Relaxed structures: amorphous SiO2/HfO2 with an oxide layer of 75% C and 25% Ge

Each slab has the added oxide between SiO2 below and HfO2 above. Learned potentials melted, quenched and relaxed it. DFT then relaxed only its middle, for up to 12 steps.

A slab (C6Ge2Hf24O112Si24), relaxed in r2SCAN:
168
Lattice="10.5 0 0 0 10.5 0 0 0 30" pbc="T T F"
O 7.79 6.24 5.241
O 10.41 6.859 5.231
O 4.939 6.402 5.293
O 6.233 4.165 5.466
O 9.533 4.225 5.572
O 2.525 7.428 5.616
O 0.733 9.463 5.603
O 2.498 0.951 5.781
Si 6.339 5.727 5.796
Si 9.263 5.832 5.824
O 10.414 1.648 5.888
O 7.831 2.153 5.863
O 5.089 1.95 6.025
Si 0.988 7.881 5.952
Si 1.001 0.464 6.229
Si 6.422 2.822 6.334
Si 9.294 2.764 6.297
Si 3.802 6.824 6.408
Si 3.625 1.691 6.693
O 2.949 3.075 7.18
O 3.467 5.588 7.442
O 6.349 5.993 7.403
O 9.305 6.053 7.448
O 4.55 7.909 7.373
O 0.857 7.606 7.554
O 0.977 0.293 7.835
O 1.061 4.887 7.791
O 3.947 0.714 7.926
O 9.174 3.035 7.921
O 6.599 3.22 7.921
O 7.126 8.416 7.878
Si 2.572 4.368 8.054
Si 5.906 7.375 8.108
Si 0.24 6.236 8.184
O 9.079 9.995 8.567
O 6.504 0.295 8.671
Si 7.905 3.385 8.898
Si 7.565 9.588 8.897
Si 4.971 0.548 9.136
Si 0.051 10.424 9.084
O 2.688 3.952 9.631
O 8.071 4.827 9.693
O 5.663 7.176 9.692
O 0.315 6.404 9.764
O 10.37 1.221 10.021
O 0.789 9.289 9.971
O 4.444 9.777 9.983
O 4.894 1.847 10.094
O 7.772 2.342 10.133
O 7.433 9.012 10.422
Si 6.434 7.832 10.965
Si 2.359 3.745 11.226
Si 8.155 5.301 11.271
Si 0.521 6.201 11.355
Si 1.157 9.13 11.542
Si 0.092 1.461 11.601
O 1.217 2.643 11.648
O 7.312 6.641 11.606
Si 4.197 9.56 11.572
Si 4.78 1.941 11.71
Si 7.729 2.52 11.748
O 1.784 5.214 11.695
O 9.66 5.488 11.822
O 2.736 8.96 11.826
O 3.747 3.199 11.953
O 0.588 7.683 12.026
O 5.362 8.493 12.004
O 0.602 0.021 12.238
O 7.597 4.08 12.162
O 4.215 0.523 12.289
O 9.146 1.874 12.272
O 6.306 1.961 12.312
C 10.016 0.17 15.143
O 9.661 9.563 15.057
O 10.368 1.27 15.248
O 8.348 3.598 15.155
C 7.259 3.951 15.315
O 6.146 4.288 15.456
O 6.33 0.254 15.997
O 2.85 1.047 16.472
O 2.07 6.231 16.739
C 6.917 0.806 16.842
O 5.815 6.845 17.106
C 3.385 0.333 17.198
C 1.455 5.451 17.326
O 9.968 7.364 17.477
O 7.501 1.391 17.665
C 10.363 8.409 17.763
O 0.805 4.665 17.898
Ge 5.864 5.23 17.925
O 3.947 10.1 17.918
O 0.307 9.474 18.012
O 7.313 4.358 18.114
O 4.269 4.71 18.26
O 7.363 9.064 18.422
Ge 6.23 7.813 18.506
O 6.362 6.265 19.534
O 5.195 8.362 19.835
O 2.251 0.584 20.041
O 9.351 0.595 20.027
O 2.172 5.818 20.037
O 9.34 5.833 20.028
O 5.753 0.442 20.105
O 2.173 3.303 20.073
O 9.343 3.336 20.061
O 2.216 8.606 20.125
Hf 3.803 4.493 20.247
Hf 7.688 4.56 20.227
O 9.374 8.61 20.19
O 5.746 3.56 20.253
Hf 7.692 9.987 20.294
Hf 0.502 4.654 20.443
Hf 3.927 9.948 20.443
Hf 0.545 9.895 20.491
O 4.151 6.071 21.543
Hf 2.254 1.972 21.611
Hf 5.785 2.002 21.569
Hf 9.281 2.005 21.588
Hf 2.279 7.219 21.553
Hf 5.787 7.224 21.588
Hf 9.264 7.186 21.581
O 7.546 0.905 21.799
O 7.467 6.069 21.758
O 0.52 0.839 21.917
O 4.008 0.867 21.88
O 0.516 6.101 21.89
O 7.394 8.662 21.878
O 3.92 3.359 22.028
O 7.598 3.382 22.007
O 4.032 8.636 22.05
O 0.516 3.393 22.056
O 0.557 8.619 22.085
O 2.264 2.239 23.703
O 5.762 2.238 23.702
O 9.262 2.239 23.704
O 2.261 7.489 23.704
O 5.763 7.489 23.706
O 9.262 7.489 23.706
O 2.266 4.764 23.896
O 5.762 4.763 23.899
O 9.264 4.762 23.902
O 2.264 10.014 23.898
O 5.765 10.013 23.898
O 9.262 10.013 23.903
Hf 4.014 3.65 24.187
Hf 0.514 3.65 24.187
Hf 7.512 3.65 24.187
Hf 0.513 8.899 24.19
Hf 4.013 8.901 24.188
Hf 7.513 8.9 24.192
Hf 2.264 0.986 25.286
Hf 5.764 0.984 25.286
Hf 9.263 0.985 25.287
Hf 2.265 6.234 25.286
Hf 5.763 6.234 25.288
Hf 9.264 6.234 25.288
O 0.514 2.276 25.657
O 4.013 2.278 25.659
O 7.509 2.277 25.658
O 0.516 5.085 25.712
O 4.014 5.087 25.715
O 7.512 5.088 25.712
O 0.513 7.524 25.66
O 4.009 7.528 25.658
O 7.513 7.527 25.663
O 0.514 10.337 25.713
O 4.015 10.338 25.712
O 7.512 10.337 25.717

A slab (C6Ge2Hf24O112Si24), relaxed in r2SCAN:
168
Lattice="10.5 0 0 0 10.5 0 0 0 30" pbc="T T F"
O 7.074 5.351 5.25
O 8.519 3.264 5.321
O 4.987 6.878 5.41
O 9.658 9.838 5.441
O 0.181 1.954 5.589
O 0.359 4.674 5.602
O 10.15 7.222 5.613
O 5.812 2.971 5.688
O 3.707 4.437 5.725
O 2.232 6.563 5.68
O 7.643 7.976 5.691
Si 7.146 3.866 5.918
Si 6.57 6.749 5.9
Si 9.993 3.36 6.013
Si 3.713 6.039 6.073
Si 9.18 8.419 6.117
Si 0.029 0.477 6.241
Si 0.732 6.16 6.181
O 3.584 1.677 6.333
Si 4.358 3.107 6.422
O 1.559 10.446 6.449
Si 2.772 0.63 7.292
O 7.267 3.893 7.543
O 6.54 6.491 7.489
O 9.819 3.483 7.624
O 9.779 0.637 7.685
O 3.912 6.239 7.677
O 9.44 8.628 7.736
O 0.684 6.24 7.811
O 3.672 9.899 7.893
O 4.418 3.445 7.992
O 2.139 1.494 8.52
Si 8.556 4.02 8.498
Si 5.299 6.483 8.501
O 8.817 5.601 8.821
Si 9.726 9.904 8.762
O 5.271 7.999 9.094
Si 10.306 6.185 9.161
Si 4.252 9.245 9.252
Si 4.501 3.895 9.536
O 5.444 5.248 9.562
O 0.614 10.142 9.632
O 8.435 3.094 9.822
O 8.468 9.969 9.783
Si 1.434 1.05 9.912
O 10.322 7.583 10.02
O 4.953 10.482 10.021
O 3.022 8.662 10.124
O 3.102 4.332 10.245
O 0.425 5.104 10.199
O 0.334 2.09 10.45
O 4.954 2.572 10.374
O 2.7 1.032 10.949
Si 4.341 1.185 10.945
Si 9.37 2.5 11.018
Si 8.329 10.116 11.403
Si 10.469 7.877 11.635
Si 3.017 8.11 11.645
O 8.687 1.191 11.713
O 3.298 6.534 11.685
Si 3.083 4.931 11.776
Si 0.164 4.971 11.797
O 9.425 9.058 12.036
O 6.88 9.696 11.995
O 9.632 3.74 12.056
O 1.462 8.333 12.124
O 10.115 6.426 12.331
O 4.894 0.869 12.438
O 4.232 8.845 12.446
O 1.608 4.672 12.454
O 4.233 4.218 12.618
Si 5.457 9.881 12.798
O 6.351 6.408 12.889
C 6.635 5.42 13.425
O 6.957 4.455 13.98
O 5.785 9.685 14.369
O 8.782 -0.001 14.529
O 9.64 3.155 14.85
C 9.109 9.412 14.767
O 2.475 3.115 14.87
C 3.1 4.085 14.962
O 9.476 8.34 15.029
O 3.676 5.079 15.129
O 2.29 7.848 15.239
C 1.594 7.01 15.625
O 1.138 0.157 15.753
O 6.095 1.536 15.799
C 10.188 3.414 15.816
O 0.882 6.177 16.021
Ge 5.857 10.291 15.985
C 0.878 10.155 16.711
O 0.284 3.647 16.804
O 7.226 9.587 16.846
Ge 6.156 2.831 16.949
O 4.402 9.871 16.86
O 7.468 3.987 17.053
O 4.543 3.446 17.295
O 6.673 2.207 18.558
O 2.349 5.622 18.65
O 9.304 5.598 18.727
O 2.221 8.332 18.739
O 9.523 8.339 18.684
Hf 4.013 9.495 18.75
Hf 7.795 9.556 18.723
O 2.365 0.334 18.799
O 9.4 0.351 18.766
O 4.806 7.527 18.757
Hf 0.582 4.566 18.877
Hf 3.926 4.269 18.978
Hf 7.754 4.112 19.096
O 5.874 5.026 19.107
O 5.874 10.247 19.101
Hf 0.622 9.535 19.157
O 9.708 3.146 19.327
O 2.002 3.189 19.338
O 7.426 7.937 19.985
O 4.332 2.679 20.164
Hf 9.292 6.962 20.225
Hf 5.947 1.398 20.299
Hf 2.553 1.548 20.34
Hf 5.854 6.66 20.305
Hf 2.362 6.95 20.252
Hf 9.217 1.548 20.385
O 4.18 8.085 20.503
O 0.592 8.107 20.641
O 7.562 2.759 20.699
O 0.625 5.52 20.677
O 7.711 0.17 20.759
O 4.093 0.251 20.789
O 0.628 0.513 20.751
O 3.98 5.519 20.768
O 7.709 5.552 20.792
O 2.371 1.433 22.437
O 5.876 1.43 22.437
O 9.374 1.433 22.44
O 2.371 6.684 22.439
O 5.876 6.68 22.434
O 9.377 6.681 22.434
O 2.374 4.154 22.634
O 5.874 4.152 22.627
O 9.375 4.153 22.636
O 2.373 9.405 22.636
O 5.875 9.402 22.63
O 9.373 9.404 22.631
Hf 0.622 0.019 22.923
Hf 4.125 0.017 22.919
Hf 7.624 0.019 22.921
Hf 0.625 5.269 22.923
Hf 4.124 5.268 22.918
Hf 7.625 5.267 22.917
Hf 2.374 2.681 24.023
Hf 5.874 2.682 24.02
Hf 9.373 2.681 24.027
Hf 2.373 7.932 24.024
Hf 5.875 7.93 24.02
Hf 9.373 7.931 24.02
O 0.624 1.387 24.398
O 4.123 1.385 24.392
O 7.624 1.387 24.396
O 4.125 3.827 24.445
O 7.62 3.829 24.447
O 0.622 6.636 24.397
O 4.126 6.634 24.393
O 7.625 6.636 24.39
O 0.621 9.079 24.448
O 4.125 9.076 24.447
O 7.623 9.078 24.448
O 0.625 3.83 24.45

A slab (C6Ge2Hf24O112Si24), relaxed in r2SCAN:
168
Lattice="10.5 0 0 0 10.5 0 0 0 30" pbc="T T F"
O 1.726 0.815 5.258
O 8.563 4.352 5.311
O 8.873 7.211 5.391
O 9.904 9.843 5.379
O 4.494 1.259 5.456
O 7.326 1.817 5.582
O 9.898 2.016 5.616
O 2.766 3.223 5.639
Si 0.227 0.651 5.92
Si 2.967 1.622 5.95
O 5.592 3.574 5.863
O 6.58 5.995 5.92
Si 8.563 2.838 5.997
Si 8.208 5.837 5.967
Si 5.797 2.002 6.124
O 1.761 5.754 6.143
Si 9.53 8.482 6.206
Si 2.728 4.519 6.592
Si 5.654 4.928 6.728
O 0.451 7.987 6.76
O 4.114 5.325 6.854
Si 1.43 6.865 7.295
O 8.553 8.902 7.42
O 0.432 0.506 7.535
O 2.876 1.287 7.544
O 8.64 5.703 7.538
O 8.455 3.114 7.611
O 5.712 1.647 7.695
O 2.737 7.598 7.925
O 2.188 3.916 8.008
O 6.353 4.644 8.175
Si 7.969 4.474 8.385
Si 1.719 0.686 8.519
O 0.811 6.047 8.546
O 6.681 10.021 8.838
Si 8.082 9.222 8.917
Si 5.958 0.938 9.103
Si 1.652 4.831 9.211
O 2.184 9.789 9.169
Si 2.8 8.328 9.37
O 7.907 7.829 9.74
O 1.367 1.599 9.812
O 9.119 10.136 9.791
O 8.357 4.504 9.929
O 4.34 8.267 9.889
O 4.609 0.673 9.975
O 6.875 1.917 10.011
O 2.94 5.316 10.096
O 0.618 4.158 10.217
O 1.949 7.622 10.6
Si 2.616 6.32 11.348
Si 1.368 1.396 11.433
Si 7.753 7.728 11.357
Si 9.253 10.278 11.414
Si 8.23 4.675 11.534
Si 4.71 8.21 11.483
Si 4.343 0.602 11.592
Si 7.008 1.934 11.634
O 6.278 8.211 11.75
O 0.273 0.229 11.785
Si 0.623 4.233 11.832
O 7.792 6.196 11.846
O 2.888 1.19 11.913
O 8.235 0.921 11.986
O 8.827 8.797 12.005
O 7.274 3.476 12.078
O 3.955 6.878 12.085
O 4.213 9.588 12.142
O 5.597 1.403 12.262
O 0.976 2.73 12.279
O 9.635 4.547 12.307
O 1.628 5.446 12.312
O 5.689 7.303 14.592
O 2.432 7.988 14.611
O 9.492 2.093 14.703
O 1.03 0.987 14.805
C 0.009 1.537 14.765
O 8.616 6.976 14.949
C 5.298 6.308 15.011
O 4.156 0.266 15.174
C 9.048 8.011 15.24
O 4.888 5.288 15.424
C 1.871 7.377 15.426
O 9.493 9.049 15.519
C 3.443 0.19 16.073
O 6.665 2.998 16.074
O 1.286 6.759 16.213
O 7.087 0.813 16.258
C 7.365 2.089 16.596
O 2.707 0.135 16.985
O 4.011 8.162 17.38
O 8.264 2.28 17.454
Hf 5.459 4.106 17.48
O 4.104 2.722 17.665
O 6.793 5.752 17.658
O 7.065 8.633 17.69
Ge 7.194 10.343 17.76
O 4.313 5.509 18.449
Hf 5.53 7.329 18.401
O 8.639 10.47 18.81
O 6.167 0.669 18.902
Hf 2.887 8.81 18.896
O 1.007 1.525 19.049
Hf 2.958 1.971 19.147
O 6.595 3.581 19.066
O 0.894 9.133 19.053
O 2.092 3.872 19.293
Hf 7.96 5.391 19.407
O 2.254 6.905 19.404
O 9.319 3.78 19.642
O 9.507 6.757 19.638
O 3.365 0.08 19.683
Hf 8.244 1.971 19.655
Ge 2.944 5.341 19.797
O 6.985 7.11 19.826
Hf 8.34 8.603 19.836
O 4.761 8.581 19.856
Hf 0.698 0.076 20.598
O 4.474 2.046 20.576
Hf 5.328 0.016 20.69
Hf 0.552 3.312 20.677
Hf 0.658 7.367 20.725
O 9.732 1.58 20.886
Hf 5.596 3.663 20.921
O 4.165 5.033 20.974
O 7.048 9.424 21.049
O 1.398 5.338 21.143
O 9.816 8.971 21.077
O 6.976 1.9 21.18
O 7.215 4.967 21.182
O 1.862 1.843 21.263
O 1.952 8.895 21.256
O 0.586 0.101 22.863
O 5.835 0.103 22.869
O 0.589 3.602 22.862
O 5.839 3.602 22.868
O 0.587 7.103 22.864
O 5.836 7.104 22.869
O 3.114 0.103 23.063
O 8.364 0.104 23.066
O 3.118 3.603 23.062
O 8.366 3.603 23.066
O 3.115 7.102 23.062
O 8.364 7.106 23.066
Hf 2.003 1.853 23.346
Hf 2.005 5.351 23.347
Hf 2.002 8.852 23.347
Hf 7.253 1.854 23.354
Hf 7.254 5.354 23.352
Hf 7.251 8.854 23.356
Hf 9.84 7.103 24.45
Hf 4.586 0.102 24.453
Hf 9.84 0.102 24.45
Hf 4.589 3.601 24.453
Hf 9.841 3.602 24.45
Hf 4.587 7.101 24.453
O 0.635 1.853 24.818
O 5.884 1.852 24.826
O 0.635 5.351 24.818
O 5.884 5.352 24.823
O 0.635 8.853 24.821
O 5.883 8.852 24.828
O 3.442 1.853 24.876
O 8.694 1.854 24.879
O 3.443 5.353 24.877
O 8.696 5.355 24.878
O 3.442 8.852 24.875
O 8.695 8.855 24.879

A slab (C6Ge2Hf24O112Si24), relaxed in r2SCAN:
168
Lattice="10.5 0 0 0 10.5 0 0 0 30" pbc="T T F"
O 9.453 1.031 5.27
O 2.692 1.472 5.282
O 0.976 9.902 5.262
O 3.265 4.152 5.504
O 4.354 6.725 5.528
O 9.105 8.671 5.468
O 3.424 9.337 5.455
O 8.498 3.562 5.651
Si 9.963 10.041 5.781
O 0.69 3.065 5.9
O 5.934 4.643 5.94
Si 2.359 10.477 5.877
Si 2.338 2.895 6.032
O 8.193 6.123 5.995
Si 9.647 2.476 6.065
Si 4.397 5.188 6.143
Si 4.208 8.184 6.275
Si 7.524 4.675 6.38
Si 8.807 7.499 6.601
O 5.645 8.907 6.553
O 9.979 10.101 7.403
O 2.252 0.192 7.509
O 10.143 7.243 7.465
O 9.347 2.107 7.628
O 2.799 2.696 7.589
O 3.351 7.867 7.628
O 3.961 5.355 7.711
O 7.769 8.031 7.708
Si 6.704 9.219 7.738
O 7.481 0.161 7.755
O 7.533 4.379 7.966
Si 9.003 0.622 8.185
Si 2.952 1.328 8.453
Si 3.072 6.487 8.463
O 1.5 6.109 8.597
O 4.458 0.77 8.717
Si 0.175 6.927 8.937
O 5.955 9.155 9.166
Si 7.293 4.086 9.553
O 9.395 0.494 9.714
O 9.711 5.921 9.726
O 2.208 1.609 9.865
Si 5.003 10.246 9.881
O 3.514 6.736 9.974
O 0.429 8.154 9.958
O 6.553 2.707 10.057
O 8.754 3.652 10.126
O 6.523 5.388 10.19
O 0.908 3.937 10.383
O 3.789 9.405 10.528
Si 9.946 4.596 10.617
Si 1.522 2.561 10.975
O 5.778 0.51 11.065
Si 3.626 7.894 11.092
Si 9.69 0.661 11.287
Si 6.77 1.745 11.386
O 0.272 1.811 11.647
Si 6.188 6.195 11.598
Si 0.581 8.355 11.579
O 5.07 7.405 11.723
O 8.226 1.121 11.831
O 2.18 8.028 11.894
O 10.41 9.821 11.854
O 2.686 3.071 12.041
O 7.631 6.771 12.063
O 9.65 4.932 12.158
O 10.187 7.394 12.528
O 5.591 5.078 12.593
O 6.305 2.542 12.709
Si 9.016 6.291 12.8
C 3.216 2.465 13.123
O 2.943 1.357 13.479
Si 5.615 3.763 13.507
O 4.05 3.288 13.778
O 8.646 5.944 14.31
O 1.252 4.515 14.54
O 1.334 9.096 14.65
O 6.318 4.133 14.9
C 2.063 5.283 14.865
C 8.606 0.398 15.032
O 7.511 10.499 15.005
O 9.706 0.791 15.056
O 2.871 6.06 15.184
C 1.27 9.403 15.753
Hf 7.55 5.393 15.873
O 7.635 7.383 16.204
O 9.08 4.291 16.636
O 3.632 3.259 16.669
O 1.24 9.703 16.888
C 4.623 2.871 17.102
C 10.28 4.3 17.107
O 0.348 3.172 17.357
O 0.353 5.428 17.352
O 6.197 5.549 17.466
Ge 7.479 8.477 17.471
O 5.62 2.449 17.556
O 6.113 9.557 17.647
O 8.923 9.445 17.689
Hf 0.023 9.308 18.84
O 9.647 7.431 19.049
O 2.219 1.136 19.067
O 10.15 0.808 19.209
O 7.021 7.735 19.192
O 1.647 7.869 19.207
O 7.351 1.109 19.341
Hf 0.751 2.556 19.336
O 7.339 3.986 19.341
O 2.033 4.356 19.27
Hf 6.05 5.701 19.349
O 10.011 4.271 19.431
Hf 0.559 5.979 19.435
Hf 6.031 9.96 19.563
Ge 6.275 2.562 19.829
O 4.986 3.865 19.988
O 5.022 1.251 20.116
O 4.254 6.324 20.152
O 4.244 9.354 20.202
Hf 3.118 0.707 20.698
Hf 2.961 7.879 20.708
O 9.665 9.388 20.712
Hf 8.793 0.794 20.78
Hf 3.224 4.474 20.768
Hf 8.501 7.663 20.755
Hf 8.693 4.246 20.881
O 9.857 2.486 21.063
O 9.746 6.065 21.114
O 2.223 2.59 21.218
O 7.181 5.978 21.18
O 1.921 6.078 21.245
O 7.186 9.554 21.205
O 1.958 9.613 21.304
O 7.233 2.553 21.367
O 3.148 0.808 22.925
O 8.399 0.808 22.927
O 3.148 4.302 22.924
O 8.397 4.304 22.928
O 3.146 7.807 22.921
O 8.396 7.805 22.926
O 0.62 0.811 23.122
O 5.87 0.803 23.115
O 0.618 4.306 23.119
O 5.87 4.3 23.12
O 0.619 7.807 23.121
O 5.869 7.802 23.118
Hf 1.738 2.559 23.41
Hf 6.988 2.552 23.408
Hf 1.733 6.056 23.405
Hf 6.984 6.052 23.409
Hf 1.734 9.558 23.407
Hf 6.985 9.553 23.408
Hf 4.402 0.802 24.509
Hf 9.651 0.807 24.512
Hf 4.399 4.3 24.509
Hf 9.65 4.304 24.512
Hf 4.397 7.801 24.506
Hf 9.647 7.805 24.511
O 5.549 2.549 24.934
O 0.299 2.558 24.938
O 3.107 2.556 24.885
O 8.356 2.556 24.885
O 0.295 6.054 24.934
O 3.103 6.057 24.876
O 5.544 6.05 24.933
O 8.352 6.059 24.884
O 0.296 9.557 24.933
O 3.104 9.553 24.881
O 5.546 9.552 24.93
O 8.354 9.556 24.883

A slab (C6Ge2Hf24O112Si24), relaxed in r2SCAN:
168
Lattice="10.5 0 0 0 10.5 0 0 0 30" pbc="T T F"
O 9.097 1.572 5.196
O 8.231 4.339 5.284
O 7.171 6.848 5.286
O 8.261 9.441 5.341
O 0.413 10.182 5.585
Si 9.341 0.075 5.847
O 3.192 10.084 5.937
Si 8.939 3.014 5.987
O 5.529 4.785 5.956
Si 7.1 5.345 5.966
Si 7.196 8.347 5.973
O 5.653 8.899 5.991
O 5.599 0.946 6.17
O 2.897 3.779 6.409
O 10.487 3.394 6.498
Si 4.717 10.113 6.556
Si 1.708 10.411 6.568
O 1.726 1.472 7.007
O 7.702 2.66 7.011
Si 4.393 4.19 7.014
Si 1.526 3.075 7.072
Si 6.295 1.896 7.308
O 9.164 0.213 7.464
O 7.541 5.536 7.526
O 7.702 8.119 7.503
O 5.116 2.912 7.71
O 1.435 9.415 7.825
O 4.138 5.215 8.247
O 4.487 10.1 8.166
O 6.744 0.899 8.5
Si 7.386 6.855 8.469
O 1.603 3.578 8.605
Si 8.28 0.438 8.785
O 5.848 6.997 8.968
Si 1.351 9.092 9.415
O 9.013 1.802 9.464
O 8.41 6.637 9.672
Si 4.18 9.85 9.745
Si 4.584 4.944 9.797
O 2.881 8.904 9.865
O 6.058 4.272 10.046
Si 1.988 3.614 10.146
O 0.587 7.804 10.079
O 0.685 10.367 10.159
O 3.578 3.81 10.319
O 8.178 10.248 10.281
Si 5.512 7.393 10.54
O 5.285 8.98 10.542
O 3.923 0.712 10.581
O 4.343 6.278 10.732
Si 8.576 1.279 10.945
O 1.773 2.219 10.897
O 1.242 4.756 11
Si 8.136 6.309 11.243
Si 6.76 3.735 11.434
O 7.358 2.216 11.481
O 8.013 4.745 11.631
O 6.731 7.068 11.559
Si 2.919 1.372 11.676
Si 0.289 7.621 11.696
Si 0.48 0.012 11.78
O 9.759 1.062 12.025
O 9.421 6.839 12.014
O 1.933 0.332 12.446
O 0.107 9.067 12.379
Si 1.645 5.218 12.514
O 1.466 6.819 12.48
O 5.663 3.938 12.595
O 3.739 2.179 12.788
O 3.11 4.744 12.98
O 3.858 8.597 13.223
Si 4.251 3.626 13.321
O 0.576 4.414 13.485
C 3.338 9.128 14.113
C 10.326 4.779 14.535
O 0.062 0.52 14.93
O 4.461 3.605 14.897
O 9.658 3.718 14.969
O 10.292 5.896 14.994
O 2.859 9.661 15.028
O 5.963 10.352 15.324
C 0.825 1.215 15.463
O 8.406 8.379 15.501
O 2.749 6.816 15.738
O 1.589 1.902 16.004
O 7.078 3.576 15.971
C 9.287 8.552 16.22
C 5.558 9.691 16.175
Ge 5.368 3.605 16.386
C 2.274 6.015 16.427
Ge 8.729 3.66 16.517
O 10.179 8.75 16.952
O 5.142 8.978 17.004
O 1.791 5.198 17.105
O 4.869 2.169 17.231
O 4.863 5.054 17.212
O 9.304 2.234 17.326
O 9.087 4.991 17.547
O 3.737 0.047 19.019
O 8.957 0.005 19.02
O 0.965 0.12 18.986
O 6.248 0.082 19.044
O 0.963 7.193 19.024
O 3.733 7.244 18.979
O 6.245 7.214 19.05
O 8.965 7.282 19.049
Hf 4.992 1.708 19.137
Hf 10.138 1.72 19.052
O 0.57 3.632 19.123
Hf 4.999 5.585 19.107
Hf 10.144 5.565 19.111
O 5.969 3.648 19.168
Hf 4.881 8.893 19.411
Hf 10.141 8.898 19.425
O 3.322 5.135 20.232
O 8.609 2.117 20.335
O 3.319 2.16 20.25
O 8.629 5.207 20.433
Hf 7.58 0.149 20.533
Hf 2.302 0.174 20.484
Hf 2.32 7.111 20.484
Hf 7.578 7.151 20.543
Hf 1.971 3.641 20.585
Hf 7.311 3.66 20.628
O 3.42 8.884 20.846
O 8.697 8.905 20.911
O 0.869 1.819 21.003
O 6.138 1.83 21.019
O 0.878 5.466 21.006
O 6.126 5.47 21.013
O 0.927 8.914 21
O 6.17 8.904 21.018
O 2.046 0.146 22.668
O 7.298 0.154 22.674
O 7.298 3.644 22.674
O 2.048 3.65 22.669
O 2.047 7.148 22.673
O 7.297 7.148 22.673
O 4.77 0.15 22.863
O 10.019 0.148 22.863
O 4.77 3.648 22.867
O 10.02 3.65 22.865
O 4.771 7.148 22.868
O 10.019 7.149 22.867
Hf 0.634 1.899 23.149
Hf 5.888 1.899 23.16
Hf 0.635 5.4 23.155
Hf 5.884 5.397 23.157
Hf 0.635 8.899 23.153
Hf 5.885 8.9 23.155
Hf 3.298 0.147 24.253
Hf 8.55 0.148 24.258
Hf 3.298 3.646 24.256
Hf 8.55 3.647 24.258
Hf 3.299 7.147 24.257
Hf 8.549 7.148 24.257
O 2.004 1.899 24.623
O 7.255 1.901 24.637
O 2.004 5.399 24.63
O 7.255 5.4 24.63
O 2.004 8.902 24.628
O 7.255 8.902 24.628
O 4.446 1.896 24.682
O 9.698 1.897 24.678
O 4.446 5.397 24.681
O 9.697 5.398 24.681
O 4.445 8.898 24.679
O 9.697 8.899 24.681
